Relaxed crystal structures

SrCu2PdO4 (P42/mmc), relaxed in r2SCAN:
{"group": "P4_2/mmc", "cell": {"a": 5.737, "c": 5.705}, "sites": [["Sr", "2c", 0, 0.5, 0], ["Cu", "4k", 0.2524, 0.5, 0.5], ["Pd", "2e", 0, 0, 0.25], ["O", "8n", 0.2557, 0.2557, 0.25]]}

Sr2CuMnO5 (P42/mmc), relaxed in r2SCAN:
{"group": "P4_2/mmc", "cell": {"a": 7.54, "c": 7.709}, "sites": [["Sr", "8n", 0.2541, 0.2541, 0.25], ["Cu", "2a", 0, 0, 0], ["Cu", "2d", 0, 0.5, 0.5], ["Mn", "2b", 0.5, 0.5, 0], ["Mn", "2c", 0, 0.5, 0], ["O", "2e", 0, 0, 0.25], ["O", "2f", 0.5, 0.5, 0.25], ["O", "4i", 0, 0.5, 0.2523], ["O", "4k", 0.2484, 0.5, 0.5], ["O", "4l", 0.2479, 0, 0.5], ["O", "4m", 0.251, 0.5, 0]]}

Sr4Cu3MnO9 (Pm-3n), relaxed in r2SCAN:
{"group": "Pm-3n", "cell": {"a": 7.596}, "sites": [["Sr", "8e", 0.25, 0.25, 0.25], ["Cu", "6b", 0, 0.5, 0.5], ["Mn", "2a", 0, 0, 0], ["O", "12f", 0.2527, 0, 0], ["O", "6c", 0.25, 0, 0.5]]}

Sr2CuCoO4 (P42/mcm), relaxed in r2SCAN:
{"group": "P4_2/mcm", "cell": {"a": 5.206, "c": 8.079}, "sites": [["Sr", "4e", 0, 0.5, 0.25], ["Cu", "2a", 0, 0, 0], ["Co", "2c", 0.5, 0.5, 0], ["O", "2b", 0, 0, 0.25], ["O", "2d", 0.5, 0.5, 0.25], ["O", "4i", 0.2545, 0.2545, 0]]}

SrCuF5 (C2/c), relaxed in r2SCAN:
{"group": "C2/c", "cell": {"a": 9.24, "b": 6.63, "c": 7.689, "beta": 114.8}, "sites": [["Sr", "4e", 0, 0.5477, 0.25], ["Cu", "4a", 0, 0, 0], ["F", "4e", 0, 0.9441, 0.25], ["F", "8f", -0.0169, 0.2809, 0.0241], ["F", "8f", 0.2186, 1.0254, 0.1127]]}

SrCu2PdO4 (P4/mmm), relaxed in r2SCAN:
{"group": "P4/mmm", "cell": {"a": 5.544, "c": 3.539}, "sites": [["Sr", "1d", 0.5, 0.5, 0.5], ["Cu", "2f", 0, 0.5, 0], ["Pd", "1a", 0, 0, 0], ["O", "4j", 0.2566, 0.2566, 0]]}

SrCuCrS3 (Cmcm), relaxed in r2SCAN:
{"group": "Cmcm", "cell": {"a": 3.763, "b": 12.644, "c": 9.422}, "sites": [["Sr", "4c", 0, 0.7499, 0.25], ["Cr", "4a", 0, 0, 0], ["Cu", "4c", 0, 0.4678, 0.25], ["S", "4c", 0, 0.069, 0.25], ["S", "8f", 0, 0.3733, 0.0458]]}

Sr2CuO2F2 (Cmce), relaxed in r2SCAN:
{"group": "Cmce", "cell": {"a": 5.399, "b": 13.46, "c": 5.46}, "sites": [["Sr", "8f", 0, 0.3732, 0.0082], ["Cu", "4a", 0, 0, 0], ["O", "8e", 0.25, 0.0047, 0.25], ["F", "8f", 0, 0.1909, -0.0403]]}

Sr2CuNiO4 (P42/mcm), relaxed in r2SCAN:
{"group": "P4_2/mcm", "cell": {"a": 5.249, "c": 7.69}, "sites": [["Sr", "4e", 0, 0.5, 0.25], ["Cu", "2a", 0, 0, 0], ["Ni", "2c", 0.5, 0.5, 0], ["O", "2b", 0, 0, 0.25], ["O", "2d", 0.5, 0.5, 0.25], ["O", "4i", 0.2522, 0.2522, 0]]}
